Relaxed structures from a DFT study of interstitial H in amorphous In-Ga-Zn oxide (In:Ga:Zn = 5:1:6)

They can include metastable forms and reference structures, such as a clean host or a free molecule. Learned potentials proposed many of the starting structures, and made any amorphous part.

A periodic cell (Ga6HIn30O90Zn36, charge +1), relaxed in r2SCAN:
163
Lattice="12.7451 0 0 0 12.7451 0 0 0 12.7451" pbc="T T T"
O 6.77 4.508 0.186
Ga 2.969 5.132 0.179
O 1.214 11.528 0.237
O 8.978 12.522 0.214
O 10.575 6.339 0.302
O 3.707 3.461 0.531
O 4.839 11.016 0.5
O 4.141 6.465 0.569
O 9.379 8.981 0.647
Zn 11.332 9.217 0.772
O 1.179 1.609 0.852
Zn 8.568 3.999 0.857
O 1.392 5.679 1.018
Zn 12.442 2.884 1.102
Zn 3.048 11.611 1.078
O 11.085 11.158 1.19
Zn 8.927 10.88 1.336
In 5.778 3.071 1.43
Zn 12.721 12.551 1.36
O 2.607 9.469 1.522
In 9.139 7.021 1.659
O 7.106 7.085 1.754
Zn 3.294 7.602 1.83
In 9.388 1.276 1.852
In 5.659 9.584 1.932
O 11.504 1.235 2.032
In 2.634 2.269 2.174
O 7.704 2.548 2.158
O 9.117 4.972 2.397
O 12.189 8.867 2.535
O 7.635 10.029 2.537
O 4.618 2.102 2.845
O 12.27 3.869 2.838
O 2.965 12.654 2.78
O 2.844 4.235 3.005
O 4.799 8.043 3.125
O 0.422 11.495 3.128
O 9.102 12.28 3.135
In 1.109 5.386 3.207
In 1.331 9.454 3.167
O 5.923 4.606 3.363
Zn 6.212 6.624 3.434
O 2.029 7.337 3.357
In 11.048 11.394 3.401
Zn 10.675 4.917 3.546
O 9.685 7.514 3.61
O 5.279 10.981 3.587
In 4.849 0.286 3.717
O 1.324 1.782 3.939
O 9.688 2.336 3.942
In 7.909 3.691 3.906
Zn 7.3 11.423 3.907
Ga 11.402 8.1 3.985
Ga 1.561 12.667 3.973
In 11.833 2.106 4.074
O 12.027 6.259 4.073
Zn 8.444 9.016 4.051
Ga 4.242 4.349 4.207
O 6.828 0.472 4.555
O 10.365 9.818 4.566
O 11.224 0.146 4.898
Zn 9.182 0.707 4.85
O 7.26 7.499 4.887
In 3.492 7.796 4.872
O 2.453 9.763 4.911
O 9.283 4.858 5.128
O 4.279 5.903 5.305
Zn 4.334 10.539 5.272
O 1.508 4.928 5.419
Zn 8.941 6.703 5.412
O 7.667 10.217 5.533
O 3.87 3.132 5.588
O 12.421 8.427 5.592
O 1.395 12.326 5.737
O 4.316 12.503 5.803
In 1.753 2.859 5.853
O 7.111 3.077 5.891
O 12.445 2.544 6.081
In 0.137 6.387 6.05
Zn 6.612 8.583 6.324
O 4.687 8.932 6.305
Zn 12.313 12.487 6.415
In 6.294 0.694 6.519
O 1.986 7.424 6.556
In 10.784 9.449 6.612
O 8.67 0.295 6.703
Zn 5.494 3.574 6.724
Zn 8.6 4.014 6.713
O 9.879 7.604 6.841
In 1.36 9.461 6.851
Ga 2.806 12.462 6.916
Ga 8.191 11.203 6.969
In 3.051 5.652 7.066
O 12.383 10.628 7.258
O 11.87 5.425 7.536
O 2.277 1.395 7.569
Zn 11.721 3.499 7.576
O 2.774 10.812 7.726
O 6.603 11.697 7.741
O 5.289 1.806 7.889
O 9.76 3.037 7.872
O 9.563 10.548 7.943
O 4.613 4.596 8.062
O 11.863 0.342 8.214
O 1.93 4.198 8.211
In 9.907 0.995 8.266
O 8.298 5.537 8.265
O 6.565 8.51 8.319
Zn 4.524 8.762 8.297
In 10.336 6.35 8.485
In 3.456 2.777 8.703
O 3.554 7.107 8.841
Zn 0.743 1.296 8.926
O 0.892 9.024 9.136
Zn 12.359 11.32 9.137
O 12.255 2.873 9.394
Zn 8.713 3.921 9.387
In 7.15 6.897 9.421
Zn 6.009 1.552 9.636
In 6.436 10.867 9.62
Zn 9.625 9.773 9.745
Zn 2.453 10.534 9.692
Zn 4.206 5.46 9.8
O 4.554 10.084 9.83
O 1.281 12.153 9.843
O 10.417 7.911 9.897
In 1.965 7.46 10.143
O 7.493 2.766 10.206
In 0.959 4.211 10.192
O 9.742 1.123 10.292
O 10.144 4.872 10.284
O 2.014 2.245 10.401
O 4.736 2.918 10.379
Zn 12.121 8.788 10.436
O 0.273 6.255 10.456
O 5.851 5.805 10.641
O 11.205 10.666 10.589
O 6.451 12.718 10.627
H 11.722 0.594 10.711
O 8.032 10.177 10.662
In 10.895 2.903 11.088
O 2.704 5.272 11.056
Zn 6.256 3.906 11.16
Zn 9.788 6.525 11.322
O 2.629 9.122 11.285
O 7.969 7.14 11.358
O 11.977 0.747 11.637
In 8.068 1.189 11.644
In 1.441 0.465 11.683
Zn 3.617 2.262 11.768
Zn 4.459 9.591 11.781
Zn 10.665 11.9 12.048
Zn 7.882 8.98 12.126
O 12.428 3.921 12.155
O 3.458 0.421 12.299
O 12.626 8.398 12.313
Zn 5.353 12.681 12.349
In 12.542 6.127 12.524
O 5.961 8.723 12.64
O 6.25 1.607 12.713
O 9.504 2.593 12.694
In 6.159 6.574 12.702
Zn 1.382 9.591 12.705

A periodic cell (Ga6HIn30O90Zn36, charge +1), relaxed in HSE06:
163
Lattice="12.7451 0 0 0 12.7451 0 0 0 12.7451" pbc="T T T"
O 6.746 4.5 0.194
Ga 2.97 5.125 0.186
O 1.217 11.533 0.238
O 8.987 12.539 0.215
O 10.595 6.374 0.293
O 3.703 3.455 0.544
O 4.841 11.019 0.494
O 4.141 6.455 0.575
O 9.37 8.983 0.645
Zn 11.327 9.206 0.79
O 1.187 1.602 0.865
Zn 8.546 3.996 0.859
O 1.39 5.672 1.023
Zn 12.446 2.876 1.11
Zn 3.051 11.627 1.079
O 11.075 11.155 1.215
Zn 8.932 10.886 1.334
In 5.78 3.057 1.435
Zn 12.728 12.551 1.375
O 2.603 9.466 1.522
In 9.152 7.019 1.651
O 7.129 7.059 1.73
Zn 3.305 7.605 1.836
In 9.388 1.285 1.864
In 5.655 9.607 1.931
O 11.496 1.231 2.05
In 2.634 2.269 2.181
O 7.707 2.557 2.173
O 9.132 4.978 2.381
O 12.224 8.838 2.526
O 7.624 10.048 2.529
O 4.615 2.067 2.814
O 2.963 12.639 2.802
O 12.282 3.863 2.851
O 2.831 4.22 3.021
O 4.805 8.064 3.121
O 0.409 11.491 3.139
In 1.114 5.387 3.209
In 1.339 9.45 3.16
O 9.09 12.305 3.153
O 5.908 4.613 3.354
Zn 6.22 6.637 3.409
O 2.043 7.327 3.361
In 11.035 11.428 3.413
Zn 10.686 4.913 3.541
O 9.706 7.536 3.585
O 5.278 10.998 3.583
In 4.837 0.288 3.733
O 1.321 1.776 3.936
O 9.691 2.346 3.946
In 7.914 3.72 3.9
Zn 7.297 11.434 3.914
Ga 11.421 8.101 3.974
Zn 8.451 9.029 4.034
Ga 1.548 12.665 3.971
In 11.828 2.111 4.082
O 12.045 6.26 4.071
Ga 4.237 4.365 4.208
O 6.793 0.468 4.607
O 10.39 9.83 4.551
O 11.219 0.163 4.906
Zn 9.169 0.735 4.874
O 7.278 7.509 4.861
In 3.486 7.788 4.875
O 2.435 9.746 4.908
O 9.307 4.875 5.104
Zn 4.311 10.524 5.248
O 4.257 5.903 5.315
O 1.511 4.928 5.434
Zn 8.96 6.717 5.382
O 7.682 10.228 5.53
O 3.862 3.127 5.568
O 12.422 8.416 5.59
O 1.386 12.336 5.734
In 1.756 2.858 5.827
O 4.291 12.482 5.812
O 7.122 3.171 5.854
In 0.14 6.387 6.043
O 12.459 2.571 6.071
Zn 6.611 8.571 6.305
O 4.684 8.926 6.288
Zn 12.306 12.471 6.416
In 6.229 0.596 6.552
O 1.98 7.42 6.561
In 10.791 9.442 6.59
O 8.683 0.288 6.734
Zn 5.489 3.552 6.704
Zn 8.618 4.039 6.692
O 9.893 7.606 6.823
In 1.352 9.448 6.852
Ga 2.779 12.456 6.921
Ga 8.216 11.198 6.969
In 3.037 5.641 7.069
O 12.382 10.613 7.251
O 11.869 5.453 7.533
O 2.284 1.399 7.568
Zn 11.744 3.524 7.582
O 2.748 10.808 7.722
O 6.622 11.65 7.754
O 5.306 1.797 7.881
O 9.771 3.05 7.853
O 9.572 10.51 7.924
O 4.593 4.574 8.05
O 11.858 0.346 8.21
O 1.935 4.205 8.24
In 9.923 1.028 8.265
O 8.316 5.546 8.275
O 6.555 8.427 8.29
Zn 4.55 8.729 8.295
In 10.329 6.363 8.467
In 3.451 2.776 8.699
O 3.533 7.096 8.844
Zn 0.741 1.302 8.932
O 0.881 9.02 9.138
Zn 12.351 11.327 9.135
O 12.26 2.887 9.407
Zn 8.725 3.915 9.372
In 7.147 6.869 9.43
Zn 6.025 1.575 9.64
In 6.429 10.89 9.647
Zn 9.617 9.768 9.737
Zn 2.444 10.528 9.685
Zn 4.194 5.454 9.793
O 4.573 10.072 9.824
O 10.417 7.897 9.886
O 1.275 12.153 9.85
In 1.956 7.472 10.128
O 7.497 2.783 10.219
In 0.969 4.207 10.21
O 9.751 1.18 10.283
O 10.143 4.866 10.289
O 2.003 2.234 10.406
O 4.722 2.9 10.371
Zn 12.108 8.792 10.446
O 0.308 6.251 10.485
O 5.838 5.799 10.643
O 8.005 10.13 10.639
O 11.19 10.666 10.582
O 6.47 12.732 10.627
H 11.697 0.63 10.728
In 10.894 2.939 11.096
O 2.712 5.232 11.071
Zn 6.237 3.901 11.167
Zn 9.793 6.524 11.314
O 2.629 9.118 11.27
O 7.96 7.114 11.354
O 11.98 0.733 11.648
In 1.439 0.456 11.685
In 8.087 1.211 11.651
Zn 3.59 2.275 11.768
Zn 4.46 9.585 11.779
Zn 7.87 8.952 12.124
Zn 10.684 11.903 12.065
O 12.426 3.925 12.165
O 3.454 0.425 12.29
O 12.628 8.409 12.315
Zn 5.351 12.701 12.346
In 12.554 6.134 12.532
O 6.274 1.609 12.719
O 9.511 2.599 12.704
In 6.149 6.564 12.706
O 5.949 8.711 12.66
Zn 1.392 9.592 12.7

A periodic cell (Ga6HIn30O90Zn36, charge +1), relaxed in r2SCAN:
163
Lattice="12.7451 0 0 0 12.7451 0 0 0 12.7451" pbc="T T T"
O 9.468 2.436 0.014
O 6.309 1.462 0.1
O 6.797 4.469 0.134
Ga 2.975 5.136 0.184
O 10.561 6.251 0.291
O 1.153 11.539 0.261
O 3.781 3.489 0.523
O 4.791 10.99 0.485
O 4.141 6.483 0.555
O 9.399 8.912 0.599
O 1.294 1.754 0.815
Zn 8.576 3.998 0.839
Zn 11.341 9.27 0.76
O 1.387 5.668 1.012
Zn 12.535 2.923 1.132
Zn 2.995 11.637 1.062
Zn 12.42 12.564 1.086
Zn 9.005 10.834 1.292
O 10.977 11.151 1.299
In 5.786 3.06 1.409
O 2.588 9.473 1.504
In 9.171 7.003 1.65
O 7.131 7.053 1.726
Zn 3.294 7.626 1.818
In 5.665 9.612 1.907
In 9.444 1.485 2.042
O 11.533 1.285 2.096
In 2.668 2.304 2.211
O 7.688 2.621 2.217
O 9.142 4.953 2.393
O 12.225 8.775 2.472
O 7.661 10.059 2.488
O 2.982 12.679 2.763
O 4.65 2.14 2.879
O 12.284 3.885 2.862
O 2.872 4.281 3.003
O 9.069 12.39 3.041
O 4.81 8.073 3.108
In 1.116 5.404 3.21
In 1.316 9.473 3.154
O 0.403 11.465 3.152
O 5.921 4.664 3.373
Zn 6.219 6.668 3.414
O 2.043 7.344 3.351
In 11.038 11.46 3.416
Zn 10.675 4.914 3.577
O 9.689 7.519 3.603
O 5.304 11.006 3.567
In 4.859 0.303 3.709
Zn 7.319 11.462 3.849
O 1.343 1.802 3.95
In 7.868 3.789 3.946
Ga 11.415 8.099 3.946
Ga 1.54 12.675 3.909
O 9.703 2.416 4.019
Zn 8.455 9.038 4.015
In 11.874 2.133 4.118
O 12.027 6.254 4.079
Ga 4.252 4.382 4.223
O 10.364 9.837 4.528
O 6.853 0.491 4.568
O 11.16 0.189 4.92
Zn 9.128 0.766 4.879
O 7.271 7.53 4.873
In 3.495 7.803 4.863
O 2.47 9.765 4.894
O 9.273 4.893 5.16
Zn 4.34 10.549 5.243
O 4.286 5.924 5.335
O 1.513 4.926 5.427
Zn 8.95 6.743 5.421
O 7.662 10.245 5.483
O 3.879 3.156 5.596
O 12.419 8.423 5.557
O 1.41 12.365 5.696
O 4.326 12.511 5.789
In 1.771 2.857 5.88
O 7.106 3.111 5.906
In 0.132 6.389 6.048
O 12.466 2.536 6.113
Zn 6.615 8.614 6.305
O 4.693 8.948 6.296
Zn 12.334 12.499 6.37
In 6.275 0.685 6.524
O 1.983 7.427 6.547
In 10.787 9.446 6.572
O 8.643 0.304 6.725
Zn 5.486 3.576 6.749
Zn 8.59 4.034 6.756
In 1.372 9.463 6.819
O 9.891 7.601 6.867
Ga 8.18 11.206 6.936
Ga 2.804 12.476 6.891
In 3.038 5.646 7.069
O 12.396 10.629 7.174
O 11.879 5.406 7.53
O 2.284 1.395 7.582
Zn 11.721 3.483 7.603
O 2.763 10.831 7.713
O 6.584 11.667 7.719
O 5.282 1.807 7.891
O 9.759 3.003 7.882
O 9.539 10.523 7.9
O 4.597 4.587 8.095
O 11.874 0.318 8.171
O 1.918 4.197 8.221
In 9.939 0.97 8.252
O 8.303 5.481 8.288
O 6.575 8.512 8.319
Zn 4.517 8.749 8.275
In 10.345 6.309 8.498
In 3.443 2.774 8.743
O 3.538 7.112 8.833
Zn 0.731 1.259 8.944
Zn 12.424 11.285 9.049
O 0.879 9.035 9.097
O 12.251 2.822 9.407
In 7.138 6.856 9.384
Zn 8.802 3.865 9.46
Zn 5.997 1.516 9.626
In 6.411 10.831 9.586
Zn 9.592 9.686 9.666
Zn 2.463 10.554 9.684
Zn 4.164 5.479 9.81
O 4.539 10.053 9.82
O 1.278 12.156 9.845
O 10.393 7.874 9.898
In 1.944 7.483 10.124
O 7.508 2.727 10.215
In 0.922 4.216 10.194
O 9.736 0.972 10.311
O 10.211 4.844 10.278
O 2.001 2.262 10.41
O 4.741 2.846 10.421
O 0.266 6.271 10.445
Zn 12.105 8.758 10.403
O 11.201 10.606 10.408
O 5.827 5.799 10.627
O 6.425 12.682 10.615
O 8.037 10.192 10.665
Zn 6.239 3.914 11.096
O 2.684 5.259 11.064
In 11.046 2.625 11.191
Zn 9.778 6.457 11.314
O 7.961 7.1 11.318
O 2.603 9.136 11.273
Zn 10.698 12.188 11.38
In 1.374 0.483 11.696
In 8.02 1.185 11.66
H 8.44 11.371 11.688
Zn 3.533 2.264 11.8
Zn 4.435 9.567 11.784
O 11.988 0.77 11.926
Zn 7.893 8.909 12.108
O 12.425 3.921 12.152
O 3.424 0.391 12.255
O 12.601 8.409 12.286
Zn 5.3 12.649 12.319
O 8.847 12 12.368
In 12.535 6.134 12.518
O 5.971 8.715 12.617
In 6.16 6.555 12.691
Zn 1.353 9.611 12.697

A periodic cell (Ga6HIn30O90Zn36, charge +1), relaxed in HSE06:
163
Lattice="12.7451 0 0 0 12.7451 0 0 0 12.7451" pbc="T T T"
O 9.471 2.422 0.029
O 6.337 1.454 0.114
O 6.776 4.458 0.144
Ga 2.979 5.127 0.194
O 10.587 6.302 0.282
O 1.153 11.55 0.266
O 3.792 3.485 0.54
O 4.79 10.992 0.481
O 4.139 6.476 0.559
O 9.386 8.91 0.597
O 1.313 1.774 0.813
Zn 8.556 3.986 0.841
Zn 11.33 9.25 0.783
O 1.384 5.657 1.017
Zn 12.545 2.924 1.142
Zn 2.997 11.655 1.065
Zn 12.395 12.556 1.079
Zn 9.005 10.828 1.277
O 10.965 11.142 1.333
In 5.79 3.039 1.412
O 2.579 9.469 1.504
In 9.179 6.997 1.644
O 7.149 7.025 1.703
Zn 3.302 7.629 1.825
In 5.661 9.635 1.907
O 11.529 1.286 2.102
In 9.447 1.502 2.07
In 2.672 2.307 2.217
O 7.69 2.633 2.237
O 9.16 4.955 2.371
O 12.246 8.761 2.477
O 7.651 10.08 2.48
O 2.98 12.67 2.783
O 4.648 2.111 2.855
O 12.297 3.88 2.877
O 2.861 4.27 3.018
O 4.813 8.095 3.105
In 1.32 9.472 3.148
O 9.065 12.418 3.069
In 1.119 5.404 3.213
O 0.393 11.452 3.17
O 5.91 4.677 3.382
Zn 6.226 6.685 3.393
O 2.053 7.335 3.356
In 11.029 11.472 3.43
Zn 10.681 4.904 3.573
O 9.704 7.536 3.581
O 5.301 11.023 3.561
In 4.846 0.306 3.729
O 1.341 1.797 3.943
In 7.861 3.817 3.945
Ga 11.429 8.091 3.942
Zn 7.317 11.478 3.852
Ga 1.526 12.672 3.904
O 9.715 2.428 4.025
Zn 8.459 9.052 4.003
In 11.879 2.134 4.121
O 12.039 6.248 4.079
Ga 4.245 4.401 4.227
O 10.376 9.842 4.529
O 6.818 0.49 4.61
O 11.17 0.199 4.918
Zn 9.134 0.787 4.901
O 7.287 7.541 4.851
In 3.485 7.795 4.867
O 2.454 9.747 4.892
O 9.28 4.906 5.136
Zn 4.324 10.534 5.221
O 4.261 5.927 5.348
O 1.516 4.926 5.443
Zn 8.965 6.754 5.4
O 7.664 10.258 5.479
O 3.87 3.153 5.578
O 12.416 8.406 5.557
O 1.408 12.379 5.691
O 4.308 12.49 5.799
In 1.776 2.855 5.854
O 7.113 3.181 5.883
In 0.132 6.383 6.045
O 12.48 2.561 6.102
Zn 6.61 8.601 6.289
O 4.687 8.941 6.284
Zn 12.333 12.483 6.367
In 6.23 0.611 6.549
O 1.974 7.422 6.557
In 10.794 9.428 6.559
O 8.664 0.295 6.746
Zn 5.478 3.557 6.735
Zn 8.604 4.052 6.741
In 1.368 9.452 6.816
O 9.904 7.593 6.859
Ga 8.201 11.202 6.929
Ga 2.784 12.474 6.892
In 3.023 5.637 7.076
O 12.396 10.613 7.157
O 11.874 5.427 7.528
O 2.292 1.402 7.578
Zn 11.743 3.502 7.609
O 2.735 10.832 7.71
O 6.61 11.639 7.734
O 5.296 1.798 7.882
O 9.77 3.009 7.869
O 9.542 10.481 7.875
O 4.576 4.57 8.088
O 11.873 0.32 8.163
In 9.957 0.995 8.248
O 1.92 4.208 8.254
O 8.311 5.482 8.289
O 6.568 8.433 8.293
Zn 4.546 8.718 8.277
In 10.338 6.313 8.493
In 3.434 2.776 8.742
O 3.518 7.105 8.842
Zn 0.732 1.263 8.95
Zn 12.434 11.279 9.034
O 0.86 9.04 9.097
O 12.254 2.831 9.422
Zn 8.818 3.861 9.449
In 7.133 6.821 9.388
Zn 6.012 1.546 9.627
In 6.408 10.864 9.611
Zn 9.582 9.683 9.652
Zn 2.466 10.561 9.679
Zn 4.146 5.473 9.811
O 4.564 10.047 9.813
O 10.393 7.872 9.885
O 1.273 12.159 9.856
In 1.93 7.508 10.103
O 7.516 2.742 10.234
In 0.931 4.21 10.215
O 9.741 1.005 10.302
O 10.209 4.857 10.273
O 1.992 2.25 10.41
O 4.728 2.837 10.413
Zn 12.087 8.773 10.417
O 11.188 10.619 10.382
O 0.308 6.269 10.476
O 5.814 5.794 10.629
O 6.428 12.703 10.615
O 8.022 10.181 10.655
Zn 6.222 3.91 11.104
O 2.694 5.201 11.085
In 11.06 2.62 11.205
Zn 9.782 6.464 11.309
O 7.951 7.083 11.308
O 2.604 9.142 11.254
Zn 10.693 12.204 11.348
In 1.377 0.48 11.705
In 8.03 1.195 11.664
H 8.443 11.371 11.677
Zn 3.512 2.281 11.802
Zn 4.438 9.563 11.782
O 11.993 0.765 11.925
Zn 7.878 8.89 12.098
O 12.413 3.924 12.158
O 3.422 0.401 12.256
O 12.603 8.427 12.288
O 8.85 12 12.345
Zn 5.298 12.665 12.324
In 12.549 6.141 12.524
O 5.961 8.706 12.636
In 6.15 6.546 12.693
Zn 1.363 9.619 12.689

A periodic cell (Ga6HIn30O90Zn36, charge +1), relaxed in r2SCAN:
163
Lattice="12.7451 0 0 0 12.7451 0 0 0 12.7451" pbc="T T T"
O 9.482 2.445 0.014
O 6.298 1.485 0.064
O 6.812 4.485 0.145
Ga 2.975 5.143 0.188
O 10.547 6.248 0.282
O 1.168 11.537 0.267
O 3.788 3.5 0.523
O 4.796 11 0.495
O 4.14 6.493 0.555
O 9.409 8.915 0.609
O 1.302 1.765 0.813
Zn 8.596 4.001 0.838
Zn 11.344 9.28 0.774
O 1.38 5.665 1.01
Zn 12.541 2.93 1.135
Zn 3 11.644 1.071
Zn 12.437 12.563 1.095
Zn 8.983 10.894 1.232
O 10.984 11.156 1.3
In 5.796 3.059 1.402
O 2.595 9.476 1.516
In 9.179 7.003 1.662
O 7.136 7.069 1.725
Zn 3.302 7.632 1.827
In 5.672 9.627 1.922
In 9.454 1.475 2.022
O 11.547 1.289 2.095
In 2.675 2.313 2.213
O 7.696 2.616 2.209
O 9.147 4.956 2.4
O 12.231 8.779 2.485
O 7.675 10.085 2.474
O 2.986 12.683 2.77
O 4.657 2.144 2.872
O 12.292 3.893 2.864
O 2.878 4.29 3.004
O 4.818 8.079 3.113
O 9.083 12.405 3.063
In 1.119 5.41 3.212
In 1.323 9.477 3.166
O 0.411 11.467 3.156
O 5.933 4.674 3.386
Zn 6.231 6.678 3.421
O 2.051 7.347 3.36
In 11.041 11.458 3.412
Zn 10.676 4.91 3.59
O 9.69 7.529 3.611
O 5.312 11.01 3.581
In 4.861 0.31 3.715
Zn 7.333 11.482 3.842
In 7.873 3.777 3.944
Ga 1.544 12.679 3.917
O 1.352 1.806 3.957
O 9.716 2.427 4.006
Ga 11.419 8.103 3.959
Zn 8.463 9.06 4.003
In 11.885 2.138 4.116
O 12.026 6.257 4.089
Ga 4.258 4.393 4.225
O 10.373 9.844 4.54
O 6.853 0.505 4.559
O 11.182 0.191 4.917
Zn 9.158 0.777 4.874
O 7.27 7.561 4.878
In 3.506 7.81 4.872
O 2.48 9.767 4.907
O 9.255 4.898 5.166
O 4.295 5.932 5.343
Zn 4.346 10.561 5.258
O 1.526 4.938 5.43
Zn 8.939 6.75 5.418
O 7.681 10.267 5.483
O 3.885 3.163 5.595
O 12.419 8.427 5.575
O 1.416 12.357 5.703
O 4.333 12.524 5.796
In 1.776 2.869 5.884
O 7.102 3.09 5.914
O 12.467 2.565 6.11
In 0.144 6.394 6.054
Zn 6.637 8.659 6.316
O 4.711 8.956 6.31
Zn 12.34 12.487 6.371
In 6.293 0.735 6.512
O 1.995 7.436 6.557
In 10.784 9.451 6.584
O 8.666 0.329 6.718
Zn 5.486 3.588 6.753
Zn 8.568 4.048 6.767
In 1.373 9.47 6.834
O 9.861 7.62 6.873
Ga 8.194 11.241 6.927
Ga 2.811 12.482 6.896
In 3.046 5.654 7.078
O 12.39 10.628 7.203
O 11.873 5.428 7.53
O 2.287 1.403 7.58
Zn 11.718 3.506 7.602
O 2.776 10.834 7.718
O 6.597 11.703 7.703
O 5.284 1.817 7.902
O 9.756 3.031 7.888
O 9.527 10.536 7.915
O 4.602 4.597 8.098
O 11.883 0.337 8.159
O 1.923 4.204 8.226
In 9.952 1.001 8.255
O 8.267 5.489 8.275
Zn 4.507 8.754 8.278
O 6.601 8.591 8.363
In 10.326 6.324 8.493
In 3.447 2.777 8.746
O 3.561 7.111 8.846
Zn 0.737 1.274 8.941
O 0.911 9.029 9.111
Zn 12.402 11.328 9.072
O 12.244 2.829 9.408
In 7.12 6.866 9.372
Zn 8.811 3.879 9.483
In 6.374 10.846 9.544
Zn 6.011 1.533 9.638
Zn 9.635 9.705 9.664
Zn 2.442 10.543 9.688
Zn 4.178 5.462 9.824
O 4.53 10.046 9.832
O 1.283 12.163 9.841
O 10.405 7.911 9.887
In 1.966 7.469 10.145
O 7.532 2.717 10.233
In 0.916 4.221 10.195
O 10.195 4.93 10.24
O 9.757 0.979 10.306
O 2.002 2.27 10.41
O 4.746 2.867 10.423
Zn 12.131 8.771 10.409
O 11.212 10.619 10.433
O 0.27 6.276 10.453
O 5.843 5.795 10.636
O 6.403 12.668 10.596
O 8.059 10.278 10.718
Zn 6.265 3.903 11.114
O 2.686 5.272 11.066
In 11.068 2.565 11.205
Zn 9.773 6.513 11.309
O 7.955 7.16 11.29
O 2.605 9.129 11.293
H 8.341 11.091 11.356
Zn 10.646 12.159 11.478
In 1.383 0.478 11.696
In 8.04 1.132 11.674
Zn 3.541 2.27 11.801
Zn 4.428 9.579 11.803
O 12.001 0.736 11.932
O 12.412 3.915 12.146
Zn 7.886 8.906 12.175
O 3.428 0.398 12.254
O 12.599 8.41 12.297
Zn 5.303 12.652 12.317
O 8.844 12.012 12.356
In 12.523 6.13 12.518
O 5.972 8.728 12.622
In 6.158 6.56 12.693
Zn 1.354 9.606 12.714

A periodic cell (Ga6HIn30O90Zn36, charge +1), relaxed in HSE06:
163
Lattice="12.7451 0 0 0 12.7451 0 0 0 12.7451" pbc="T T T"
O 9.487 2.427 0.03
O 6.325 1.476 0.077
O 6.79 4.474 0.157
Ga 2.977 5.136 0.198
O 10.571 6.301 0.271
O 1.172 11.546 0.275
O 3.798 3.498 0.539
O 4.795 11.001 0.492
O 4.137 6.487 0.56
O 9.394 8.913 0.607
O 1.326 1.789 0.809
Zn 8.575 3.985 0.842
Zn 11.332 9.258 0.794
O 1.374 5.65 1.015
Zn 12.554 2.932 1.148
Zn 3.004 11.657 1.078
Zn 12.413 12.55 1.089
Zn 8.985 10.892 1.214
O 10.974 11.146 1.331
In 5.8 3.034 1.403
O 2.587 9.472 1.521
O 7.154 7.04 1.702
In 9.186 6.994 1.655
Zn 3.31 7.635 1.836
In 5.666 9.649 1.925
In 9.461 1.492 2.05
O 11.547 1.29 2.102
In 2.68 2.319 2.221
O 7.697 2.624 2.231
O 9.164 4.956 2.378
O 12.25 8.768 2.49
O 7.664 10.105 2.464
O 2.985 12.677 2.789
O 4.656 2.118 2.852
O 12.305 3.889 2.88
O 2.869 4.284 3.02
O 4.821 8.099 3.112
O 9.083 12.43 3.087
In 1.121 5.411 3.217
In 1.326 9.476 3.163
O 0.402 11.456 3.174
O 5.925 4.687 3.405
Zn 6.239 6.693 3.402
O 2.058 7.339 3.366
In 11.034 11.468 3.425
Zn 10.678 4.898 3.589
O 9.704 7.543 3.588
O 5.306 11.027 3.574
In 4.849 0.312 3.733
Zn 7.33 11.495 3.843
In 7.862 3.795 3.947
Ga 1.532 12.678 3.911
O 1.352 1.803 3.952
O 9.731 2.438 4.011
Ga 11.43 8.095 3.954
Zn 8.467 9.071 3.989
In 11.891 2.138 4.119
O 12.035 6.251 4.09
Ga 4.251 4.414 4.233
O 10.383 9.848 4.537
O 6.824 0.504 4.589
O 11.194 0.2 4.914
Zn 9.17 0.794 4.891
O 7.285 7.573 4.857
In 3.497 7.805 4.877
O 2.465 9.75 4.906
O 9.25 4.906 5.145
Zn 4.332 10.55 5.241
O 1.526 4.938 5.446
O 4.269 5.937 5.359
Zn 8.951 6.759 5.398
O 7.681 10.28 5.476
O 3.874 3.163 5.581
O 12.419 8.415 5.569
O 1.418 12.374 5.697
O 4.323 12.51 5.806
In 1.777 2.867 5.863
O 7.105 3.127 5.899
O 12.48 2.585 6.101
In 0.143 6.393 6.05
Zn 6.632 8.65 6.299
O 4.704 8.951 6.299
Zn 12.343 12.474 6.368
In 6.264 0.687 6.529
O 1.985 7.433 6.567
In 10.792 9.437 6.567
O 8.687 0.323 6.736
Zn 5.476 3.571 6.742
Zn 8.575 4.056 6.754
In 1.373 9.461 6.833
O 9.881 7.612 6.857
Ga 8.213 11.239 6.917
Ga 2.798 12.484 6.896
In 3.027 5.647 7.086
O 12.393 10.613 7.188
O 11.871 5.448 7.525
O 2.295 1.411 7.578
Zn 11.738 3.525 7.61
O 2.751 10.84 7.714
O 6.623 11.688 7.714
O 5.295 1.809 7.896
O 9.767 3.036 7.878
O 9.53 10.5 7.885
O 4.579 4.581 8.091
O 11.883 0.339 8.152
In 9.97 1.024 8.254
O 1.922 4.213 8.257
O 8.268 5.49 8.267
O 6.595 8.517 8.338
Zn 4.54 8.717 8.281
In 10.319 6.33 8.482
In 3.438 2.78 8.747
Zn 0.739 1.276 8.948
O 3.541 7.1 8.855
O 0.902 9.033 9.113
Zn 12.411 11.326 9.057
O 12.244 2.836 9.427
In 7.119 6.833 9.375
Zn 8.828 3.882 9.473
Zn 6.025 1.566 9.64
Zn 9.625 9.707 9.646
In 6.363 10.886 9.56
Zn 2.438 10.544 9.68
Zn 4.163 5.455 9.826
O 4.556 10.037 9.825
O 10.405 7.917 9.867
O 1.279 12.167 9.854
In 1.955 7.488 10.132
In 0.922 4.215 10.214
O 10.19 4.966 10.218
O 9.763 1.007 10.299
O 7.544 2.732 10.253
O 1.993 2.26 10.412
O 4.733 2.863 10.418
Zn 12.116 8.785 10.42
O 11.2 10.629 10.406
O 0.307 6.272 10.482
O 5.832 5.79 10.639
O 6.403 12.689 10.595
O 8.039 10.272 10.705
Zn 6.252 3.899 11.123
O 2.691 5.227 11.085
In 11.089 2.539 11.227
Zn 9.78 6.534 11.3
O 7.944 7.148 11.28
O 2.608 9.133 11.278
H 8.328 11.073 11.336
Zn 10.636 12.164 11.451
In 1.39 0.472 11.707
In 8.051 1.135 11.679
Zn 3.518 2.288 11.804
Zn 4.432 9.574 11.801
O 12.008 0.72 11.935
O 12.395 3.912 12.151
Zn 7.87 8.888 12.167
O 3.428 0.409 12.255
O 12.601 8.426 12.298
O 8.841 12.007 12.329
Zn 5.3 12.667 12.32
In 12.535 6.134 12.523
O 5.961 8.717 12.644
In 6.147 6.551 12.697
Zn 1.365 9.612 12.709
